Relaxed structures: MgZr3O

In MgZr3O, a fraction x of the Mg atoms was replaced by Zn. Every composition used one cell of 10 atoms with 2 of these sites, and the atoms and the lattice relaxed.

MgZr3O (Pm-3m), relaxed in PBEsol+U (our DFT code):
{"group": "Pm-3m", "cell": {"a": 4.463}, "sites": [["Mg", "1a", 0, 0, 0], ["O", "1b", 0.5, 0.5, 0.5], ["Zr", "3c", 0, 0.5, 0.5]]}

MgZr3O (Pm-3m), relaxed in r2SCAN+rVV10 (VASP):
{"group": "Pm-3m", "cell": {"a": 4.496}, "sites": [["Mg", "1a", 0, 0, 0], ["O", "1b", 0.5, 0.5, 0.5], ["Zr", "3c", 0, 0.5, 0.5]]}

MgZr3O (Pm-3m), relaxed in HSE12 (our DFT code):
{"group": "Pm-3m", "cell": {"a": 4.487}, "sites": [["Mg", "1a", 0, 0, 0], ["O", "1b", 0.5, 0.5, 0.5], ["Zr", "3c", 0, 0.5, 0.5]]}

MgZr3O (Pm-3m), relaxed in vdW-DF-cx (SIESTA):
{"group": "Pm-3m", "cell": {"a": 4.488}, "sites": [["Mg", "1a", 0, 0, 0], ["O", "1b", 0.5, 0.5, 0.5], ["Zr", "3c", 0, 0.5, 0.5]]}

MgZnZr6O2 (Fm-3m), unstable to distortion according to a learned potential, relaxed in PBEsol (VASP):
{"group": "Fm-3m", "cell": {"a": 8.844}, "sites": [["Mg", "4b", 0, 0, 0.5], ["O", "8c", 0.25, 0.25, 0.25], ["Zn", "4a", 0, 0, 0], ["Zr", "24d", 0, 0.25, 0.25]]}

MgZnZr6O2 (Fm-3m), unstable to distortion according to a learned potential, relaxed in PBEsol+U (our DFT code):
{"group": "Fm-3m", "cell": {"a": 8.845}, "sites": [["Mg", "4b", 0, 0, 0.5], ["O", "8c", 0.25, 0.25, 0.25], ["Zn", "4a", 0, 0, 0], ["Zr", "24d", 0, 0.25, 0.25]]}

MgZnZr6O2 (Fm-3m), unstable to distortion according to a learned potential, relaxed in BEEF-vdW (VASP):
{"group": "Fm-3m", "cell": {"a": 8.976}, "sites": [["Mg", "4b", 0, 0, 0.5], ["O", "8c", 0.25, 0.25, 0.25], ["Zn", "4a", 0, 0, 0], ["Zr", "24d", 0, 0.25, 0.25]]}

MgZnZr6O2 (Fm-3m), unstable to distortion according to a learned potential, relaxed in r2SCAN+rVV10 (VASP):
{"group": "Fm-3m", "cell": {"a": 8.901}, "sites": [["Mg", "4b", 0, 0, 0.5], ["O", "8c", 0.25, 0.25, 0.25], ["Zn", "4a", 0, 0, 0], ["Zr", "24d", 0, 0.25, 0.25]]}

MgZnZr6O2 (Fm-3m), unstable to distortion according to a learned potential, relaxed in HSE06 (our DFT code):
{"group": "Fm-3m", "cell": {"a": 8.898}, "sites": [["Mg", "4b", 0, 0, 0.5], ["O", "8c", 0.25, 0.25, 0.25], ["Zn", "4a", 0, 0, 0], ["Zr", "24d", 0, 0.25, 0.25]]}

MgZnZr6O2 (Fm-3m), unstable to distortion according to a learned potential, relaxed in HSE12 (our DFT code):
{"group": "Fm-3m", "cell": {"a": 8.893}, "sites": [["Mg", "4b", 0, 0, 0.5], ["O", "8c", 0.25, 0.25, 0.25], ["Zn", "4a", 0, 0, 0], ["Zr", "24d", 0, 0.25, 0.25]]}

MgZnZr6O2 (Fm-3m), unstable to distortion according to a learned potential, relaxed in vdW-DF-cx (SIESTA):
{"group": "Fm-3m", "cell": {"a": 8.88}, "sites": [["Mg", "4b", 0, 0, 0.5], ["O", "8c", 0.25, 0.25, 0.25], ["Zn", "4a", 0, 0, 0], ["Zr", "24d", 0, 0.25, 0.25]]}

ZnZr3O (Pm-3m), relaxed in r2SCAN (our DFT code):
{"group": "Pm-3m", "cell": {"a": 4.415}, "sites": [["O", "1b", 0.5, 0.5, 0.5], ["Zn", "1a", 0, 0, 0], ["Zr", "3c", 0, 0.5, 0.5]]}

ZnZr3O (Pm-3m), relaxed in PBEsol (VASP):
{"group": "Pm-3m", "cell": {"a": 4.379}, "sites": [["O", "1b", 0.5, 0.5, 0.5], ["Zn", "1a", 0, 0, 0], ["Zr", "3c", 0, 0.5, 0.5]]}

ZnZr3O (Pm-3m), relaxed in PBEsol+U (our DFT code):
{"group": "Pm-3m", "cell": {"a": 4.381}, "sites": [["O", "1b", 0.5, 0.5, 0.5], ["Zn", "1a", 0, 0, 0], ["Zr", "3c", 0, 0.5, 0.5]]}

ZnZr3O (Pm-3m), relaxed in BEEF-vdW (VASP):
{"group": "Pm-3m", "cell": {"a": 4.447}, "sites": [["O", "1b", 0.5, 0.5, 0.5], ["Zn", "1a", 0, 0, 0], ["Zr", "3c", 0, 0.5, 0.5]]}

ZnZr3O (Pm-3m), relaxed in r2SCAN+rVV10 (VASP):
{"group": "Pm-3m", "cell": {"a": 4.406}, "sites": [["O", "1b", 0.5, 0.5, 0.5], ["Zn", "1a", 0, 0, 0], ["Zr", "3c", 0, 0.5, 0.5]]}

ZnZr3O (Pm-3m), relaxed in HSE06 (our DFT code):
{"group": "Pm-3m", "cell": {"a": 4.408}, "sites": [["O", "1b", 0.5, 0.5, 0.5], ["Zn", "1a", 0, 0, 0], ["Zr", "3c", 0, 0.5, 0.5]]}

ZnZr3O (Pm-3m), relaxed in HSE12 (our DFT code):
{"group": "Pm-3m", "cell": {"a": 4.406}, "sites": [["O", "1b", 0.5, 0.5, 0.5], ["Zn", "1a", 0, 0, 0], ["Zr", "3c", 0, 0.5, 0.5]]}
